Relaxed surfaces of YPtSi (Pnma)

Miller indices refer to the conventional cell with roughly a = 7.0 Å, b = 4.2 Å, c = 7.4 Å. A slab's termination, or an adsorbate's site, needn't be the most stable one. Unless it was free, the lattice is the bulk crystal's, which may come from another functional.

A (101) slab (12 Pt, 12 Si and 12 Y atoms), relaxed in r2SCAN:
36
Lattice="4.2748 0 0 0 10.2332 0 0 0 28.5986" pbc="T T F"
Y 1.069 4.214 7.66
Y 3.206 9.401 7.723
Si 3.206 2.226 7.919
Pt 1.069 7.318 8.112
Si 3.206 6.285 8.426
Pt 1.069 1.254 8.552
Si 1.069 9.222 9.699
Pt 3.206 4.158 9.753
Si 1.069 3.134 10.554
Y 3.206 1.069 10.727
Y 1.069 6.232 10.745
Pt 3.206 8.397 10.707
Y 3.206 4.01 12.743
Pt 1.069 1.902 12.816
Y 1.069 9.157 12.81
Si 3.206 7.097 12.896
Pt 1.069 6.094 13.707
Si 3.206 1.049 13.815
Si 1.069 3.768 14.784
Pt 3.206 8.955 14.892
Si 1.069 7.953 15.703
Pt 3.206 2.914 15.783
Y 3.206 5.893 15.789
Y 1.069 0.807 15.856
Y 1.069 3.747 17.872
Pt 1.069 6.653 17.892
Y 3.206 8.817 17.854
Si 3.206 1.682 18.045
Pt 1.069 0.659 18.846
Si 3.206 5.828 18.9
Pt 3.206 3.563 20.047
Si 1.069 8.765 20.172
Pt 3.206 7.732 20.486
Si 1.069 2.591 20.68
Y 3.206 0.603 20.938
Y 1.069 5.649 20.875

A (201) slab (16 Pt, 16 Si and 16 Y atoms), relaxed in r2SCAN:
48
Lattice="4.2748 0 0 0 16.4626 0 0 0 27.8927" pbc="T T F"
Si 3.206 13.805 8.045
Pt 1.069 14.851 8.079
Y 3.206 0.471 8.338
Y 3.206 8.326 8.543
Pt 3.206 11.454 8.771
Si 1.069 10.182 8.874
Si 3.206 3.303 9.441
Pt 1.069 2.143 9.714
Y 1.069 5.258 9.831
Y 1.069 12.962 10.14
Si 1.069 16.13 10.187
Pt 1.069 8.15 10.652
Pt 3.206 15.056 10.867
Si 3.206 7.035 11.332
Y 3.206 10.23 11.336
Y 3.206 1.352 11.769
Pt 3.206 4.533 11.793
Si 1.069 3.353 12.288
Si 3.206 13.129 12.486
Pt 1.069 11.92 12.923
Y 1.069 15.111 13.085
Si 1.069 9.359 13.162
Y 1.069 6.262 13.267
Pt 3.206 8.269 13.885
Pt 1.069 1.459 14.008
Y 3.206 3.467 14.625
Si 3.206 0.37 14.73
Y 3.206 11.079 14.807
Pt 3.206 14.271 14.969
Si 1.069 13.062 15.406
Si 3.206 6.376 15.605
Pt 1.069 5.195 16.1
Y 1.069 8.376 16.124
Si 1.069 2.693 16.561
Y 1.069 15.961 16.557
Pt 1.069 11.135 17.025
Pt 3.206 1.578 17.24
Si 3.206 10.061 17.706
Y 3.206 13.229 17.753
Y 3.206 4.471 18.062
Pt 3.206 7.585 18.179
Si 1.069 6.425 18.452
Si 3.206 16.009 19.019
Pt 1.069 14.737 19.122
Y 1.069 1.402 19.35
Y 1.069 9.257 19.555
Pt 3.206 11.34 19.814
Si 1.069 12.386 19.847

A (210) slab (16 Pt, 16 Si and 16 Y atoms), relaxed in r2SCAN:
48
Lattice="7.4453 0 0 0 11.0627 0 0 0 25.4821" pbc="T T F"
Si 4.436 4.299 7.844
Si 6.732 9.83 7.844
Y 5.254 1.424 8.013
Y 5.914 6.955 8.013
Pt 6.744 3.987 8.605
Pt 4.424 9.518 8.605
Pt 0.567 0.423 9.139
Pt 3.156 5.954 9.139
Y 2.14 3.064 9.257
Y 1.582 8.595 9.257
Si 2.979 0.135 9.573
Si 0.744 5.666 9.573
Si 6.828 2.222 10.325
Si 4.34 7.754 10.325
Y 5.197 4.744 10.782
Y 5.971 10.275 10.782
Pt 4.342 1.725 10.948
Pt 6.826 7.256 10.948
Pt 0.626 3.78 11.823
Pt 3.096 9.311 11.823
Y 1.529 0.817 12.108
Y 2.193 6.348 12.108
Si 3.078 3.282 12.405
Si 0.645 8.813 12.405
Si 4.367 0.022 13.077
Si 6.801 5.554 13.077
Y 5.916 2.487 13.374
Y 5.252 8.018 13.374
Pt 4.349 5.055 13.659
Pt 6.819 10.586 13.659
Pt 3.103 1.579 14.535
Pt 0.62 7.11 14.535
Y 1.474 4.091 14.701
Y 2.249 9.622 14.701
Si 0.617 1.082 15.157
Si 3.106 6.613 15.157
Si 4.466 3.169 15.909
Si 6.702 8.7 15.909
Y 5.305 0.24 16.225
Y 5.863 5.771 16.225
Pt 6.878 2.881 16.343
Pt 4.29 8.413 16.343
Pt 3.021 4.848 16.877
Pt 0.702 10.38 16.877
Y 2.192 1.88 17.469
Y 1.531 7.411 17.469
Si 0.714 4.536 17.638
Si 3.009 10.068 17.638
